Relaxed structures from a DFT study of B on S's site in free-standing monolayer 2H-MoS2

They can include metastable forms and reference structures, such as a clean host or a free molecule. Learned potentials proposed many of the starting structures, and made any amorphous part.

A slab (BMo36S71, charge +2, net moment 1 μB), relaxed in r2SCAN+rVV10:
108
Lattice="19.0338 0 0 -9.5169 16.4837 0 0 0 19" pbc="T T F"
S 3.232 1.824 7.907
S 15.802 1.823 7.914
S -1.609 4.633 7.913
S 1.609 4.634 7.909
S -7.896 15.52 7.908
S 7.893 15.52 7.911
S -0.001 1.831 8.003
S 6.369 1.833 7.966
S 9.518 1.831 7.978
S 12.667 1.833 7.971
S 4.774 4.588 7.964
S 7.938 4.582 7.978
S 11.098 4.581 7.981
S 14.26 4.587 7.97
S -3.185 7.344 7.971
S 0 7.342 7.967
S 3.185 7.346 7.968
S 6.351 7.33 7.978
S 9.517 7.326 7.982
S 12.684 7.329 7.981
S -4.759 10.072 7.978
S -1.587 10.077 7.977
S 1.587 10.078 7.976
S 4.759 10.073 7.978
S 7.93 10.066 7.979
S 11.104 10.066 7.979
S -6.335 12.799 7.967
S -3.169 12.816 7.975
S 0.001 12.82 7.979
S 3.169 12.817 7.977
S 6.334 12.8 7.97
S 9.516 12.802 7.966
S -4.744 15.559 7.963
S -1.581 15.566 7.975
S 1.583 15.566 7.977
S 4.744 15.559 7.968
Mo 1.692 2.807 9.447
Mo 9.517 16.362 9.448
Mo 3.172 0 9.493
Mo 6.349 0.003 9.522
Mo 9.517 0 9.533
Mo 12.685 0.003 9.528
Mo 15.861 -0.001 9.498
Mo 4.777 2.745 9.51
Mo 7.937 2.749 9.532
Mo 11.097 2.749 9.535
Mo 14.258 2.744 9.517
Mo 17.344 2.807 9.452
Mo -3.179 5.51 9.516
Mo 0.001 5.494 9.497
Mo 3.179 5.511 9.512
Mo 6.35 5.497 9.529
Mo 9.517 5.496 9.537
Mo 12.685 5.497 9.533
Mo -1.591 8.243 9.526
Mo 1.591 8.243 9.525
Mo 4.764 8.246 9.533
Mo 7.933 8.24 9.536
Mo 11.101 8.24 9.537
Mo 14.271 8.246 9.535
Mo -3.173 10.988 9.533
Mo 0 10.989 9.532
Mo 3.173 10.988 9.534
Mo 6.343 10.982 9.534
Mo 9.517 10.983 9.53
Mo 12.69 10.982 9.533
Mo -7.92 13.722 9.512
Mo -4.759 13.731 9.523
Mo -1.586 13.736 9.531
Mo 1.586 13.736 9.533
Mo 4.759 13.73 9.527
Mo 7.92 13.722 9.514
B 0.003 1.83 10.202
S 3.16 1.832 11.048
S -7.938 15.578 11.049
S 6.347 1.831 11.078
S 9.516 1.83 11.09
S 12.686 1.831 11.084
S 15.875 1.832 11.054
S -1.579 4.567 11.053
S 1.583 4.566 11.05
S 4.759 4.578 11.07
S 7.93 4.579 11.088
S 11.102 4.579 11.091
S 14.275 4.579 11.076
S -3.174 7.328 11.083
S 0.001 7.313 11.068
S 3.175 7.327 11.08
S 6.345 7.325 11.088
S 9.516 7.326 11.093
S 12.688 7.326 11.091
S -4.758 10.074 11.09
S -1.586 10.071 11.086
S 1.585 10.07 11.086
S 4.757 10.073 11.09
S 7.931 10.072 11.089
S 11.103 10.073 11.089
S -6.343 12.818 11.079
S -3.175 12.823 11.084
S -0.001 12.82 11.087
S 3.174 12.822 11.086
S 6.344 12.817 11.082
S 9.518 12.82 11.072
S -4.77 15.574 11.064
S -1.59 15.569 11.084
S 1.588 15.568 11.086
S 4.769 15.573 11.07
S 7.94 15.578 11.052

A slab (BMo36S71, charge +2, net moment 3 μB), relaxed in r2SCAN+rVV10:
108
Lattice="19.0338 0 0 -9.5169 16.4837 0 0 0 19" pbc="T T F"
S 3.237 1.823 7.907
S 15.8 1.823 7.907
S -1.61 4.636 7.907
S 1.611 4.638 7.906
S -7.893 15.518 7.911
S 7.894 15.517 7.909
S 0.002 1.831 8.001
S 6.372 1.832 7.968
S 9.517 1.831 7.977
S 12.663 1.832 7.966
S 4.778 4.588 7.965
S 7.939 4.582 7.979
S 11.096 4.582 7.978
S 14.258 4.589 7.963
S -3.186 7.348 7.966
S 0 7.347 7.962
S 3.188 7.349 7.966
S 6.352 7.33 7.978
S 9.518 7.326 7.981
S 12.683 7.331 7.978
S -4.759 10.074 7.977
S -1.587 10.08 7.974
S 1.587 10.08 7.974
S 4.759 10.074 7.976
S 7.931 10.065 7.979
S 11.104 10.065 7.979
S -6.333 12.798 7.969
S -3.168 12.817 7.976
S 0 12.821 7.978
S 3.167 12.816 7.974
S 6.333 12.797 7.967
S 9.518 12.8 7.966
S -4.741 15.557 7.967
S -1.58 15.565 7.976
S 1.58 15.565 7.975
S 4.74 15.557 7.964
Mo 1.694 2.809 9.441
Mo 17.345 2.807 9.442
Mo 9.518 16.362 9.444
Mo 3.174 -0.001 9.493
Mo 6.352 0.002 9.525
Mo 9.517 -0.001 9.533
Mo 12.683 0.002 9.523
Mo 4.779 2.745 9.511
Mo 7.939 2.749 9.534
Mo 11.097 2.749 9.532
Mo 14.257 2.744 9.509
Mo -3.179 5.512 9.509
Mo 0.001 5.498 9.489
Mo 3.18 5.513 9.509
Mo 6.351 5.497 9.53
Mo 9.518 5.497 9.537
Mo 12.684 5.497 9.529
Mo -1.591 8.246 9.522
Mo 1.592 8.246 9.522
Mo 4.764 8.247 9.532
Mo 7.934 8.24 9.537
Mo 11.101 8.24 9.537
Mo 14.27 8.246 9.532
Mo -3.172 10.989 9.533
Mo 0 10.99 9.531
Mo 3.172 10.989 9.532
Mo 6.343 10.982 9.533
Mo 9.517 10.982 9.531
Mo 12.691 10.982 9.534
Mo -7.919 13.721 9.513
Mo -4.757 13.729 9.526
Mo -1.585 13.735 9.533
Mo 1.585 13.735 9.532
Mo 4.758 13.729 9.523
Mo 7.919 13.721 9.512
Mo 6.342 16.481 9.491
B 0.004 1.833 10.193
S 3.158 1.835 11.046
S 15.875 1.832 11.044
S -1.579 4.567 11.043
S 1.582 4.568 11.043
S -7.939 15.579 11.047
S 7.938 15.578 11.045
S 6.349 1.832 11.081
S 9.518 1.83 11.09
S 12.687 1.831 11.078
S 4.76 4.58 11.07
S 7.933 4.58 11.09
S 11.103 4.579 11.089
S 14.275 4.579 11.069
S -3.174 7.328 11.078
S 0.001 7.314 11.062
S 3.175 7.33 11.078
S 6.346 7.326 11.089
S 9.517 7.326 11.094
S 12.689 7.325 11.089
S -4.757 10.073 11.09
S -1.585 10.07 11.085
S 1.586 10.071 11.085
S 4.757 10.074 11.09
S 7.931 10.072 11.089
S 11.103 10.071 11.09
S -6.343 12.817 11.081
S -3.173 12.821 11.087
S 0 12.82 11.088
S 3.174 12.822 11.085
S 6.343 12.816 11.079
S 9.517 12.819 11.071
S -4.769 15.574 11.066
S -1.588 15.568 11.087
S 1.589 15.568 11.085
S 4.768 15.573 11.064

A slab (BMo36S71, charge +1), relaxed in r2SCAN+rVV10:
108
Lattice="19.0338 0 0 -9.5169 16.4837 0 0 0 19" pbc="T T F"
S 15.824 1.835 7.944
S 1.614 4.601 7.947
S -1.607 4.667 7.886
S -7.86 15.504 7.884
S 7.908 15.529 7.934
S 0.006 1.837 8.017
S 3.2 1.847 7.953
S 6.354 1.835 7.996
S 9.513 1.832 7.998
S 12.67 1.835 7.986
S 4.762 4.58 8.004
S 7.924 4.577 8.002
S 11.087 4.577 7.99
S 14.251 4.592 7.969
S 0.008 7.346 7.971
S 3.181 7.333 7.994
S 6.341 7.319 8.001
S 9.506 7.318 7.991
S 12.676 7.329 7.977
S -3.187 7.356 7.962
S -4.755 10.074 7.971
S -1.579 10.086 7.973
S 1.595 10.082 7.988
S 4.758 10.069 7.995
S 7.922 10.057 7.988
S 11.101 10.058 7.976
S -6.324 12.791 7.96
S -3.158 12.821 7.974
S 0.011 12.827 7.988
S 3.178 12.824 7.994
S 6.336 12.8 7.982
S 9.517 12.79 7.965
S -4.737 15.565 7.972
S -1.575 15.572 7.99
S 1.592 15.572 7.996
S 4.755 15.566 7.993
Mo 9.585 16.346 9.444
Mo 6.351 0 9.543
Mo 12.695 0.01 9.549
Mo 15.871 0.003 9.526
Mo 1.64 2.791 9.503
Mo 14.263 2.756 9.527
Mo -1.658 2.88 9.455
Mo -3.188 5.52 9.508
Mo -0.019 5.487 9.499
Mo 3.165 5.503 9.55
Mo 12.678 5.501 9.535
Mo 1.59 8.249 9.541
Mo 11.097 8.237 9.54
Mo 14.268 8.249 9.529
Mo -1.59 8.253 9.524
Mo -3.169 10.991 9.531
Mo 0.004 10.993 9.541
Mo 6.344 10.982 9.549
Mo 9.518 10.974 9.532
Mo 12.692 10.978 9.528
Mo -4.751 13.727 9.524
Mo -1.581 13.737 9.542
Mo 4.77 13.735 9.547
Mo 7.931 13.718 9.521
Mo 11.118 13.707 9.504
Mo -6.36 16.468 9.501
Mo 9.522 0.001 9.553
Mo 4.76 2.736 9.551
Mo 7.932 2.746 9.559
Mo 11.098 2.749 9.552
Mo 6.341 5.492 9.561
Mo 9.511 5.493 9.554
Mo 4.759 8.243 9.557
Mo 7.928 8.236 9.552
Mo 3.177 10.992 9.551
Mo 1.593 13.74 9.551
B -0.154 1.727 10.255
S 3.133 1.812 11.065
S 6.346 1.821 11.109
S 9.52 1.83 11.114
S 12.696 1.842 11.104
S 15.89 1.859 11.061
S -1.593 4.601 11.077
S 1.551 4.563 11.07
S 4.75 4.574 11.108
S 7.93 4.577 11.116
S 11.103 4.583 11.105
S 14.272 4.595 11.08
S -3.177 7.338 11.078
S -0.008 7.314 11.072
S 3.165 7.334 11.106
S 6.343 7.326 11.115
S 9.517 7.325 11.108
S 12.688 7.33 11.093
S -4.757 10.074 11.088
S -1.586 10.074 11.09
S 1.584 10.076 11.102
S 4.759 10.076 11.111
S 7.935 10.07 11.102
S 11.106 10.069 11.092
S -6.338 12.81 11.077
S -3.172 12.82 11.09
S 0.002 12.821 11.101
S 3.181 12.826 11.107
S 6.358 12.819 11.101
S 9.529 12.808 11.075
S -7.921 15.548 11.073
S -4.774 15.565 11.074
S -1.585 15.564 11.103
S 1.595 15.571 11.108
S 4.779 15.577 11.094
S 7.969 15.572 11.06

A slab (BMo36S71, charge +1, net moment 2 μB), relaxed in r2SCAN+rVV10:
108
Lattice="19.0338 0 0 -9.5169 16.4837 0 0 0 19" pbc="T T F"
S 3.232 1.823 7.909
S 15.802 1.823 7.91
S -1.609 4.634 7.909
S 1.609 4.634 7.909
S -7.894 15.52 7.909
S 7.894 15.52 7.909
S 0 1.831 8
S 6.369 1.832 7.964
S 9.517 1.83 7.971
S 12.666 1.832 7.964
S 4.776 4.588 7.962
S 7.938 4.581 7.973
S 11.097 4.581 7.973
S 14.259 4.588 7.962
S -3.185 7.346 7.964
S 0 7.344 7.961
S 3.185 7.346 7.963
S 6.351 7.33 7.973
S 9.517 7.326 7.974
S 12.684 7.33 7.973
S -4.758 10.073 7.971
S -1.586 10.079 7.969
S 1.587 10.079 7.969
S 4.758 10.073 7.971
S 7.93 10.066 7.973
S 11.104 10.066 7.973
S -6.333 12.799 7.964
S -3.167 12.817 7.969
S 0 12.82 7.971
S 3.168 12.817 7.969
S 6.334 12.799 7.964
S 9.517 12.801 7.962
S -4.742 15.558 7.961
S -1.581 15.565 7.969
S 1.581 15.565 7.969
S 4.742 15.558 7.962
Mo 1.69 2.806 9.448
Mo 17.345 2.806 9.449
Mo 9.518 16.364 9.448
Mo 3.175 -0.002 9.494
Mo 6.351 0.002 9.522
Mo 9.517 -0.001 9.529
Mo 12.683 0.002 9.522
Mo 4.777 2.745 9.511
Mo 7.938 2.748 9.529
Mo 11.096 2.748 9.529
Mo 14.257 2.745 9.511
Mo -3.179 5.511 9.511
Mo 0.001 5.497 9.494
Mo 3.18 5.511 9.51
Mo 6.351 5.498 9.526
Mo 9.517 5.497 9.532
Mo 12.683 5.498 9.527
Mo -4.763 8.247 9.529
Mo -1.591 8.246 9.522
Mo 1.591 8.246 9.521
Mo 4.763 8.247 9.529
Mo 7.933 8.24 9.532
Mo 11.101 8.24 9.532
Mo -6.342 10.982 9.529
Mo -3.172 10.989 9.529
Mo 0 10.99 9.528
Mo 3.172 10.989 9.529
Mo 6.342 10.982 9.529
Mo 9.517 10.982 9.526
Mo -7.919 13.721 9.511
Mo -4.757 13.73 9.521
Mo -1.585 13.735 9.528
Mo 1.585 13.735 9.528
Mo 4.757 13.729 9.522
Mo 7.92 13.721 9.511
Mo 6.342 16.481 9.495
B 0.001 1.831 10.207
S 3.162 1.832 11.05
S 15.872 1.832 11.05
S -1.581 4.569 11.049
S 1.582 4.569 11.049
S -7.937 15.577 11.05
S 7.937 15.576 11.05
S 6.35 1.831 11.079
S 9.517 1.829 11.089
S 12.684 1.831 11.079
S 4.762 4.58 11.071
S 7.932 4.579 11.087
S 11.102 4.579 11.087
S 14.273 4.58 11.071
S -3.174 7.33 11.079
S 0 7.317 11.066
S 3.175 7.33 11.079
S 6.346 7.326 11.087
S 9.517 7.326 11.091
S 12.688 7.326 11.087
S -4.757 10.074 11.089
S -1.585 10.072 11.084
S 1.585 10.072 11.084
S 4.757 10.074 11.089
S 7.931 10.071 11.087
S 11.103 10.071 11.087
S -6.342 12.816 11.079
S -3.172 12.822 11.084
S 0 12.82 11.086
S 3.173 12.821 11.084
S 6.342 12.816 11.079
S 9.517 12.817 11.071
S -4.766 15.572 11.066
S -1.587 15.567 11.084
S 1.588 15.567 11.084
S 4.766 15.572 11.066

A slab (BMo36S71, net moment 1 μB), relaxed in r2SCAN+rVV10:
108
Lattice="19.0338 0 0 -9.5169 16.4837 0 0 0 19" pbc="T T F"
S 3.211 1.826 7.928
S 15.82 1.825 7.926
S 1.601 4.617 7.926
S -1.6 4.651 7.898
S -7.874 15.519 7.898
S 7.903 15.533 7.923
S 0.004 1.834 7.959
S 6.359 1.83 7.98
S 9.516 1.83 7.989
S 12.672 1.831 7.976
S 4.762 4.58 7.981
S 7.929 4.577 7.99
S 11.094 4.577 7.985
S 14.261 4.587 7.967
S 3.179 7.339 7.979
S 6.343 7.324 7.99
S 9.512 7.322 7.988
S 12.682 7.328 7.979
S -3.183 7.35 7.965
S 0.003 7.351 7.964
S -4.756 10.074 7.977
S -1.583 10.084 7.976
S 1.59 10.082 7.983
S 4.757 10.072 7.988
S 7.926 10.065 7.984
S 11.102 10.065 7.979
S -6.328 12.799 7.964
S -3.161 12.818 7.976
S 0.006 12.824 7.986
S 3.172 12.82 7.986
S 6.335 12.805 7.974
S 9.517 12.802 7.965
S -4.735 15.558 7.965
S -1.576 15.567 7.984
S 1.586 15.568 7.987
S 4.748 15.561 7.974
Mo 17.393 2.825 9.44
Mo 9.554 16.395 9.437
Mo 6.351 -0.002 9.534
Mo 9.52 -0.001 9.545
Mo 12.69 0.003 9.537
Mo 15.863 -0.001 9.507
Mo 4.761 2.735 9.524
Mo 7.931 2.745 9.546
Mo 11.101 2.747 9.543
Mo 14.268 2.746 9.515
Mo 1.636 2.78 9.458
Mo -3.177 5.512 9.506
Mo -0.014 5.499 9.494
Mo 3.164 5.503 9.524
Mo 6.341 5.492 9.544
Mo 9.514 5.493 9.545
Mo 12.685 5.497 9.533
Mo -4.761 8.246 9.533
Mo 1.588 8.248 9.533
Mo 4.757 8.243 9.545
Mo 7.928 8.239 9.545
Mo 11.101 8.24 9.539
Mo -1.589 8.251 9.525
Mo -6.342 10.984 9.532
Mo -3.169 10.99 9.535
Mo 0.002 10.992 9.539
Mo 3.174 10.991 9.544
Mo 6.344 10.986 9.542
Mo 9.517 10.983 9.532
Mo -7.917 13.722 9.505
Mo -4.752 13.729 9.525
Mo -1.582 13.736 9.54
Mo 1.59 13.738 9.544
Mo 4.762 13.735 9.536
Mo 7.927 13.729 9.513
Mo -6.348 16.468 9.495
B -0.083 1.777 10.334
S 3.133 1.819 11.048
S 15.898 1.845 11.049
S 1.556 4.553 11.05
S 7.961 15.59 11.049
S 6.338 1.826 11.093
S 9.518 1.83 11.102
S 12.7 1.835 11.092
S -1.58 4.574 11.058
S 4.744 4.57 11.084
S 7.926 4.576 11.102
S 11.106 4.579 11.097
S 14.283 4.581 11.073
S -3.171 7.327 11.08
S -0.005 7.316 11.07
S 3.165 7.323 11.092
S 6.341 7.323 11.101
S 9.516 7.325 11.1
S 12.69 7.326 11.092
S -4.757 10.074 11.091
S -1.585 10.072 11.091
S 1.585 10.073 11.096
S 4.759 10.074 11.101
S 7.933 10.074 11.096
S 11.104 10.074 11.091
S -6.343 12.82 11.08
S -3.173 12.821 11.091
S 0.002 12.821 11.098
S 3.179 12.825 11.099
S 6.354 12.826 11.091
S 9.523 12.824 11.071
S -7.933 15.573 11.057
S -4.769 15.567 11.071
S -1.587 15.566 11.097
S 1.593 15.57 11.099
S 4.775 15.576 11.081

A slab (BMo36S71, charge +1), relaxed in HSE06:
108
Lattice="18.902 0 0 -9.451 16.3696 0 0 0 19" pbc="T T F"
S -1.598 4.641 7.891
S -7.801 15.392 7.889
S 7.857 15.421 7.947
S 0.002 1.822 8.03
S 3.17 1.838 7.967
S 6.307 1.823 8.006
S 9.447 1.821 8.01
S 12.583 1.822 7.998
S 15.714 1.827 7.956
S 4.725 4.546 8.015
S 7.866 4.544 8.013
S 11.008 4.545 8.001
S 1.602 4.559 7.961
S 14.151 4.562 7.979
S -3.166 7.309 7.969
S 0.009 7.295 7.98
S 3.158 7.279 8.004
S 6.295 7.267 8.011
S 9.438 7.266 8.001
S 12.587 7.278 7.985
S -4.721 10.005 7.978
S -1.566 10.018 7.981
S 1.586 10.013 7.998
S 4.725 9.999 8.007
S 7.865 9.987 7.998
S 11.023 9.988 7.984
S -6.277 12.701 7.967
S -3.133 12.733 7.982
S 0.014 12.741 7.999
S 3.159 12.738 8.007
S 6.293 12.713 7.994
S 9.451 12.7 7.975
S -4.703 15.459 7.982
S -1.563 15.466 8
S 1.585 15.466 8.009
S 4.731 15.464 8.009
Mo 9.528 16.228 9.449
Mo 6.307 0.001 9.545
Mo 15.771 0.01 9.533
Mo 14.162 2.741 9.531
Mo 1.618 2.765 9.509
Mo -1.648 2.87 9.46
Mo -0.024 5.449 9.501
Mo -3.167 5.487 9.508
Mo 12.589 5.464 9.537
Mo -1.58 8.197 9.523
Mo 1.579 8.191 9.542
Mo 11.02 8.18 9.54
Mo 14.169 8.193 9.528
Mo -3.146 10.916 9.531
Mo 0.005 10.918 9.542
Mo 9.452 10.897 9.534
Mo 12.605 10.901 9.527
Mo -7.857 13.61 9.504
Mo -4.717 13.631 9.523
Mo -1.569 13.643 9.543
Mo 7.879 13.621 9.526
Mo -6.319 16.351 9.502
Mo 9.457 0.002 9.557
Mo 12.611 0.011 9.555
Mo 4.724 2.716 9.555
Mo 7.874 2.727 9.562
Mo 11.021 2.731 9.555
Mo 3.14 5.462 9.553
Mo 6.294 5.453 9.564
Mo 9.443 5.455 9.556
Mo 4.724 8.184 9.559
Mo 7.871 8.178 9.554
Mo 3.156 10.917 9.554
Mo 6.3 10.906 9.552
Mo 1.585 13.647 9.554
Mo 4.74 13.643 9.553
B -0.199 1.691 10.276
S 3.108 1.796 11.061
S 6.299 1.808 11.104
S 9.452 1.818 11.108
S 12.608 1.833 11.101
S 15.778 1.855 11.061
S 1.534 4.53 11.065
S 4.713 4.541 11.105
S 7.872 4.545 11.111
S -1.587 4.58 11.074
S 11.025 4.553 11.099
S 14.172 4.568 11.074
S -3.156 7.291 11.07
S -0.01 7.265 11.064
S 3.141 7.281 11.102
S 6.297 7.274 11.11
S 9.45 7.275 11.1
S 12.599 7.281 11.085
S -4.723 10.005 11.079
S -1.575 10.005 11.082
S 1.573 10.006 11.095
S 4.726 10.005 11.106
S 7.88 10 11.096
S 11.03 9.999 11.084
S -6.292 12.719 11.069
S -3.15 12.731 11.082
S 0.003 12.733 11.095
S 3.161 12.738 11.103
S 6.317 12.729 11.097
S 9.466 12.717 11.069
S -7.859 15.431 11.069
S -4.74 15.456 11.066
S -1.574 15.457 11.097
S 1.586 15.465 11.104
S 4.753 15.474 11.091
S 7.921 15.46 11.059

A slab (BMo36S71, charge +1, net moment 2 μB), relaxed in HSE06:
108
Lattice="18.902 0 0 -9.451 16.3696 0 0 0 19" pbc="T T F"
S 3.211 1.811 7.919
S 15.693 1.81 7.918
S -1.597 4.603 7.917
S 1.599 4.603 7.918
S -7.839 15.412 7.92
S 7.84 15.411 7.919
S 0.001 1.818 8.011
S 6.324 1.82 7.973
S 9.45 1.818 7.979
S 12.578 1.819 7.971
S 7.883 4.549 7.981
S 11.02 4.55 7.98
S 4.743 4.556 7.972
S 14.16 4.556 7.969
S -3.163 7.295 7.971
S 0.001 7.293 7.968
S 3.164 7.295 7.971
S 6.307 7.279 7.98
S 9.451 7.275 7.982
S 12.596 7.28 7.98
S -4.725 10.004 7.979
S -1.576 10.009 7.977
S 1.576 10.009 7.976
S 4.726 10.004 7.978
S 7.875 9.996 7.98
S 11.027 9.996 7.981
S -6.289 12.711 7.973
S -3.147 12.729 7.978
S -0.001 12.732 7.979
S 3.146 12.728 7.977
S 6.29 12.71 7.971
S 9.452 12.713 7.972
S -4.712 15.452 7.972
S -1.571 15.458 7.979
S 1.569 15.458 7.977
S 4.71 15.45 7.969
Mo 3.151 0 9.499
Mo 6.306 0.002 9.524
Mo 9.451 0 9.529
Mo 12.596 0.001 9.521
Mo 4.745 2.727 9.513
Mo 7.883 2.729 9.53
Mo 11.02 2.729 9.529
Mo 14.158 2.727 9.51
Mo 1.68 2.787 9.451
Mo 17.225 2.787 9.45
Mo -3.158 5.473 9.51
Mo 0.002 5.46 9.495
Mo 3.159 5.474 9.511
Mo 6.307 5.46 9.527
Mo 9.452 5.459 9.532
Mo 12.596 5.459 9.526
Mo -4.73 8.19 9.528
Mo -1.579 8.188 9.521
Mo 1.58 8.189 9.521
Mo 4.731 8.19 9.529
Mo 7.878 8.183 9.532
Mo 11.025 8.183 9.532
Mo -6.298 10.906 9.53
Mo -3.15 10.913 9.529
Mo 0 10.914 9.527
Mo 3.151 10.913 9.528
Mo 6.299 10.906 9.529
Mo 9.451 10.906 9.527
Mo -7.865 13.625 9.513
Mo -4.725 13.636 9.524
Mo -1.575 13.641 9.528
Mo 1.574 13.641 9.527
Mo 4.724 13.635 9.521
Mo 7.865 13.625 9.512
Mo 9.453 16.25 9.452
Mo 6.297 16.366 9.496
B 0.004 1.818 10.222
S 3.142 1.822 11.047
S 15.759 1.818 11.043
S -1.571 4.541 11.043
S 1.573 4.542 11.044
S -7.881 15.466 11.047
S 7.879 15.464 11.045
S 6.306 1.819 11.074
S 9.452 1.817 11.081
S 12.597 1.819 11.071
S 4.729 4.55 11.065
S 7.878 4.548 11.08
S 11.026 4.548 11.079
S 14.174 4.548 11.063
S -3.153 7.279 11.071
S 0.001 7.267 11.058
S 3.154 7.28 11.071
S 6.303 7.276 11.079
S 9.451 7.275 11.083
S 12.6 7.276 11.078
S -4.724 10.004 11.08
S -1.574 10.002 11.075
S 1.575 10.002 11.075
S 4.724 10.004 11.08
S 7.876 10.002 11.079
S 11.026 10.001 11.079
S -6.298 12.727 11.073
S -3.151 12.733 11.077
S 0 12.731 11.077
S 3.151 12.733 11.075
S 6.298 12.726 11.072
S 9.451 12.727 11.065
S -4.734 15.465 11.061
S -1.576 15.46 11.077
S 1.577 15.46 11.075
S 4.732 15.463 11.058

A slab (BMo36S71, charge +1), relaxed in HSE06:
108
Lattice="18.902 0 0 -9.451 16.3696 0 0 0 19" pbc="T T F"
S 1.597 4.638 7.892
S -7.852 15.42 7.941
S 7.8 15.394 7.888
S -0.002 1.825 8.025
S 3.184 1.829 7.96
S 6.317 1.823 8.001
S 9.455 1.821 8.012
S 12.595 1.824 8.007
S 15.734 1.84 7.968
S 7.892 4.545 8.003
S 11.034 4.544 8.014
S 14.175 4.547 8.014
S -1.603 4.564 7.956
S 4.75 4.561 7.982
S -3.159 7.281 8.002
S -0.008 7.297 7.979
S 3.165 7.307 7.971
S 6.314 7.277 7.987
S 9.463 7.266 8.002
S 12.606 7.267 8.011
S -4.725 9.999 8.006
S -1.585 10.014 7.997
S 1.567 10.019 7.982
S 4.721 10.005 7.98
S 7.878 9.987 7.984
S 11.036 9.987 7.997
S -6.292 12.712 7.992
S -3.158 12.738 8.006
S -0.013 12.742 8
S 3.133 12.734 7.983
S 6.277 12.701 7.967
S 9.451 12.7 7.972
S -4.728 15.464 8.007
S -1.584 15.467 8.01
S 1.563 15.467 8.003
S 4.703 15.46 7.982
Mo 9.38 16.229 9.443
Mo 3.132 0.007 9.531
Mo 12.596 0.002 9.547
Mo 4.737 2.741 9.534
Mo 17.289 2.776 9.506
Mo 1.639 2.871 9.464
Mo 0.022 5.449 9.499
Mo 3.165 5.485 9.51
Mo 6.311 5.464 9.54
Mo -1.58 8.192 9.541
Mo 1.579 8.197 9.523
Mo 4.733 8.193 9.53
Mo 7.882 8.18 9.542
Mo -0.005 10.918 9.542
Mo 3.146 10.916 9.532
Mo 6.297 10.902 9.528
Mo 9.45 10.898 9.532
Mo 1.569 13.644 9.545
Mo 4.718 13.632 9.524
Mo 7.858 13.611 9.502
Mo 11.023 13.621 9.522
Mo 6.319 16.35 9.502
Mo 6.291 0.011 9.556
Mo 9.445 0.003 9.559
Mo 7.88 2.731 9.558
Mo 11.028 2.727 9.564
Mo 14.179 2.717 9.554
Mo -3.141 5.463 9.551
Mo 9.458 5.455 9.558
Mo 12.607 5.454 9.564
Mo -4.725 8.185 9.558
Mo 11.03 8.178 9.554
Mo -3.156 10.918 9.553
Mo 12.601 10.907 9.55
Mo -4.739 13.643 9.551
Mo -1.584 13.647 9.555
B 0.186 1.684 10.282
S 6.293 1.832 11.103
S 9.45 1.819 11.111
S 12.605 1.81 11.106
S 15.799 1.799 11.057
S 3.119 1.853 11.06
S -1.535 4.535 11.066
S 11.03 4.546 11.112
S 14.189 4.542 11.104
S 1.582 4.58 11.076
S 4.728 4.567 11.077
S 7.876 4.553 11.102
S -3.141 7.282 11.1
S 0.008 7.266 11.063
S 3.154 7.291 11.071
S 6.302 7.282 11.087
S 9.451 7.276 11.101
S 12.604 7.275 11.109
S -4.727 10.006 11.104
S -1.574 10.007 11.095
S 1.575 10.005 11.082
S 4.723 10.006 11.08
S 7.872 10 11.084
S 11.022 10.001 11.095
S -6.317 12.73 11.095
S -3.162 12.738 11.102
S -0.003 12.733 11.096
S 3.151 12.732 11.084
S 6.294 12.721 11.069
S 9.437 12.718 11.066
S 7.863 15.434 11.066
S -7.919 15.459 11.057
S -4.753 15.473 11.091
S -1.587 15.465 11.106
S 1.575 15.457 11.099
S 4.742 15.456 11.067
